Relaxed structures: TiAl3

In TiAl3, one Ti atom in 8 was replaced by Na or Sn. All runs used one cell of 32 atoms, in which the atoms and the lattice relaxed.

TiAl3 (Pm-3m), relaxed in TM (VASP):
{"group": "Pm-3m", "cell": {"a": 3.942}, "sites": [["Al", "3c", 0, 0.5, 0.5], ["Ti", "1a", 0, 0, 0]]}

Na substituting for Ti in TiAl3 (Pm-3m), 1 in 8, relaxed in r2SCAN (our DFT code):
{"group": "Pm-3m", "cell": {"a": 7.953}, "sites": [["Al", "12i", 0, 0.2536, 0.2536], ["Al", "12j", 0.2498, 0.2498, 0.5], ["Na", "1a", 0, 0, 0], ["Ti", "1b", 0.5, 0.5, 0.5], ["Ti", "3c", 0, 0.5, 0.5], ["Ti", "3d", 0, 0, 0.5]]}

Na substituting for Ti in TiAl3 (Pm-3m), 1 in 8, relaxed in PBEsol (our DFT code):
{"group": "Pm-3m", "cell": {"a": 7.94}, "sites": [["Al", "12i", 0, 0.2537, 0.2537], ["Al", "12j", 0.25, 0.25, 0.5], ["Na", "1a", 0, 0, 0], ["Ti", "1b", 0.5, 0.5, 0.5], ["Ti", "3c", 0, 0.5, 0.5], ["Ti", "3d", 0, 0, 0.5]]}

Na substituting for Ti in TiAl3 (Pm-3m), 1 in 8, relaxed in TM (VASP):
{"group": "Pm-3m", "cell": {"a": 7.922}, "sites": [["Al", "12i", 0, 0.2531, 0.2531], ["Al", "12j", 0.2498, 0.2498, 0.5], ["Na", "1a", 0, 0, 0], ["Ti", "1b", 0.5, 0.5, 0.5], ["Ti", "3c", 0, 0.5, 0.5], ["Ti", "3d", 0, 0, 0.5]]}

Na substituting for Ti in TiAl3 (Pm-3m), 1 in 8, relaxed in r2SCAN+SOC (our DFT code):
{"group": "Pm-3m", "cell": {"a": 7.953}, "sites": [["Al", "12i", 0, 0.2536, 0.2536], ["Al", "12j", 0.2498, 0.2498, 0.5], ["Na", "1a", 0, 0, 0], ["Ti", "1b", 0.5, 0.5, 0.5], ["Ti", "3c", 0, 0.5, 0.5], ["Ti", "3d", 0, 0, 0.5]]}

Na substituting for Ti in TiAl3 (Pm-3m), 1 in 8, relaxed in HSE06 (our DFT code):
{"group": "Pm-3m", "cell": {"a": 7.954}, "sites": [["Al", "12i", 0, 0.2535, 0.2535], ["Al", "12j", 0.2496, 0.2496, 0.5], ["Na", "1a", 0, 0, 0], ["Ti", "1b", 0.5, 0.5, 0.5], ["Ti", "3c", 0, 0.5, 0.5], ["Ti", "3d", 0, 0, 0.5]]}

Sn substituting for Ti in TiAl3 (Pm-3m), 1 in 8, relaxed in r2SCAN (our DFT code):
{"group": "Pm-3m", "cell": {"a": 7.985}, "sites": [["Al", "12i", 0, 0.2545, 0.2545], ["Al", "12j", 0.2498, 0.2498, 0.5], ["Sn", "1a", 0, 0, 0], ["Ti", "1b", 0.5, 0.5, 0.5], ["Ti", "3c", 0, 0.5, 0.5], ["Ti", "3d", 0, 0, 0.5]]}

Sn substituting for Ti in TiAl3 (Pm-3m), 1 in 8, relaxed in PBEsol (our DFT code):
{"group": "Pm-3m", "cell": {"a": 7.974}, "sites": [["Al", "12i", 0, 0.2548, 0.2548], ["Al", "12j", 0.2501, 0.2501, 0.5], ["Sn", "1a", 0, 0, 0], ["Ti", "1b", 0.5, 0.5, 0.5], ["Ti", "3c", 0, 0.5, 0.5], ["Ti", "3d", 0, 0, 0.5]]}

Sn substituting for Ti in TiAl3 (Pm-3m), 1 in 8, relaxed in TM (VASP):
{"group": "Pm-3m", "cell": {"a": 7.952}, "sites": [["Al", "12i", 0, 0.2541, 0.2541], ["Al", "12j", 0.2498, 0.2498, 0.5], ["Sn", "1a", 0, 0, 0], ["Ti", "1b", 0.5, 0.5, 0.5], ["Ti", "3c", 0, 0.5, 0.5], ["Ti", "3d", 0, 0, 0.5]]}

Sn substituting for Ti in TiAl3 (Pm-3m), 1 in 8, relaxed in r2SCAN+SOC (our DFT code):
{"group": "Pm-3m", "cell": {"a": 7.985}, "sites": [["Al", "12i", 0, 0.2545, 0.2545], ["Al", "12j", 0.2498, 0.2498, 0.5], ["Sn", "1a", 0, 0, 0], ["Ti", "1b", 0.5, 0.5, 0.5], ["Ti", "3c", 0, 0.5, 0.5], ["Ti", "3d", 0, 0, 0.5]]}

Sn substituting for Ti in TiAl3 (Pm-3m), 1 in 8, relaxed in HSE06 (our DFT code):
{"group": "Pm-3m", "cell": {"a": 7.991}, "sites": [["Al", "12i", 0, 0.2547, 0.2547], ["Al", "12j", 0.2497, 0.2497, 0.5], ["Sn", "1a", 0, 0, 0], ["Ti", "1b", 0.5, 0.5, 0.5], ["Ti", "3c", 0, 0.5, 0.5], ["Ti", "3d", 0, 0, 0.5]]}
